Relaxed crystal structures

MgSn3As2Br2 (R-3m), relaxed in r2SCAN+rVV10:
{"group": "R-3m", "cell": {"a": 3.883, "c": 54.698}, "sites": [["Mg", "3a", 0, 0, 0], ["Sn", "3b", 0, 0, 0.5], ["Sn", "6c", 0, 0, 0.435], ["As", "6c", 0, 0, 0.2023], ["Br", "6c", 0, 0, 0.3604]]}

MgSn3As2Br2 (P-3m1), relaxed in r2SCAN+rVV10:
{"group": "P-3m1", "cell": {"a": 3.97, "c": 16.513}, "sites": [["Mg", "1a", 0, 0, 0], ["Br", "2d", "1/3", "2/3", 0.0878], ["Sn", "2d", "2/3", "1/3", 0.2975], ["As", "2d", "1/3", "2/3", 0.3902], ["Sn", "1b", 0, 0, 0.5]]}

Sn3As2 (R-3m), no spin, relaxed in r2SCAN+rVV10:
{"group": "R-3m", "cell": {"a": 4.098, "c": 26.02}, "sites": [["Sn", "3a", 0, 0, 0], ["As", "6c", 0, 0, 0.4009], ["Sn", "6c", 0, 0, 0.2088]]}

MgSn3As2Br2 (P-3m1), relaxed in r2SCAN+rVV10:
{"group": "P-3m1", "cell": {"a": 4.002, "c": 150.355}, "sites": [["Mg", "2c", 0, 0, 0.0202], ["Mg", "2c", 0, 0, 0.0605], ["Mg", "2c", 0, 0, 0.1009], ["Mg", "2c", 0, 0, 0.1413], ["Mg", "2c", 0, 0, 0.1817], ["Br", "2d", "2/3", "1/3", 0.0106], ["Br", "2d", "1/3", "2/3", 0.0297], ["Br", "2d", "2/3", "1/3", 0.051], ["Br", "2d", "1/3", "2/3", 0.0701], ["Br", "2d", "2/3", "1/3", 0.0913], ["Br", "2d", "1/3", "2/3", 0.1104], ["Br", "2d", "2/3", "1/3", 0.1317], ["Br", "2d", "1/3", "2/3", 0.1508], ["Br", "2d", "2/3", "1/3", 0.1722], ["Br", "2d", "1/3", "2/3", 0.1913], ["Sn", "2d", "2/3", "1/3", 0.2141], ["As", "2d", "1/3", "2/3", 0.2241], ["Sn", "2c", 0, 0, 0.2365], ["As", "2d", "2/3", "1/3", 0.2477], ["Sn", "2d", "1/3", "2/3", 0.2583], ["As", "2c", 0, 0, 0.2712], ["Sn", "2d", "2/3", "1/3", 0.2808], ["Sn", "2d", "1/3", "2/3", 0.2959], ["As", "2c", 0, 0, 0.3057], ["Sn", "2d", "2/3", "1/3", 0.3182], ["As", "2d", "1/3", "2/3", 0.3291], ["Sn", "2c", 0, 0, 0.3401], ["As", "2d", "2/3", "1/3", 0.3526], ["Sn", "2d", "1/3", "2/3", 0.3624], ["Sn", "2c", 0, 0, 0.3774], ["As", "2d", "2/3", "1/3", 0.3871], ["Sn", "2d", "1/3", "2/3", 0.4], ["As", "2c", 0, 0, 0.4104], ["Sn", "2d", "2/3", "1/3", 0.422], ["As", "2d", "1/3", "2/3", 0.4335], ["Sn", "2c", 0, 0, 0.4441], ["As", "2d", "2/3", "1/3", 0.4566], ["Sn", "2d", "1/3", "2/3", 0.4666], ["Sn", "2c", 0, 0, 0.4807], ["Sn", "2d", "2/3", "1/3", 0.4934]]}

MgSn3As2Br2 (R3m), relaxed in r2SCAN+rVV10:
{"group": "R3m", "cell": {"a": 4.081, "c": 44.441}, "sites": [["Br", "3a", 0, 0, 0], ["Mg", "3a", 0, 0, 0.3643], ["As", "3a", 0, 0, 0.7348], ["Sn", "3a", 0, 0, 0.1006], ["Sn", "3a", 0, 0, 0.4845], ["As", "3a", 0, 0, 0.8504], ["Sn", "3a", 0, 0, 0.2234], ["Br", "3a", 0, 0, 0.597]]}

MgSn3As2Br2 (R3m), relaxed in r2SCAN+rVV10:
{"group": "R3m", "cell": {"a": 4.182, "c": 44.607}, "sites": [["Br", "3a", 0, 0, 0], ["Mg", "3a", 0, 0, 0.691], ["As", "3a", 0, 0, 0.747], ["Sn", "3a", 0, 0, 0.4416], ["Sn", "3a", 0, 0, 0.1582], ["As", "3a", 0, 0, 0.8571], ["Sn", "3a", 0, 0, 0.5612], ["Br", "3a", 0, 0, 0.2688]]}

Sn3As2 (R-3m), no spin, relaxed in r2SCAN+rVV10:
{"group": "R-3m", "cell": {"a": 4.015, "c": 27.823}, "sites": [["Sn", "3a", 0, 0, 0], ["As", "6c", 0, 0, 0.4036], ["Sn", "6c", 0, 0, 0.1255]]}

Sn2AsBr (R-3m), no spin, relaxed in r2SCAN+rVV10:
{"group": "R-3m", "cell": {"a": 4.195, "c": 44.544}, "sites": [["Sn", "6c", 0, 0, 0.072], ["Sn", "6c", 0, 0, 0.1911], ["As", "6c", 0, 0, 0.4441], ["Br", "6c", 0, 0, 0.2997]]}

MgSn3As2Br2 (R-3m), relaxed in r2SCAN+rVV10:
{"group": "R-3m", "cell": {"a": 3.99, "c": 184.589}, "sites": [["Mg", "6c", 0, 0, 0.0165], ["Mg", "6c", 0, 0, 0.0495], ["Sn", "6c", 0, 0, 0.0761], ["Sn", "6c", 0, 0, 0.1606], ["Sn", "6c", 0, 0, 0.1908], ["Sn", "6c", 0, 0, 0.2211], ["Sn", "6c", 0, 0, 0.4276], ["Sn", "6c", 0, 0, 0.4577], ["As", "6c", 0, 0, 0.1039], ["As", "6c", 0, 0, 0.1326], ["As", "6c", 0, 0, 0.249], ["As", "6c", 0, 0, 0.4855], ["Br", "6c", 0, 0, 0.276], ["Br", "6c", 0, 0, 0.309], ["Br", "6c", 0, 0, 0.342], ["Br", "6c", 0, 0, 0.375]]}
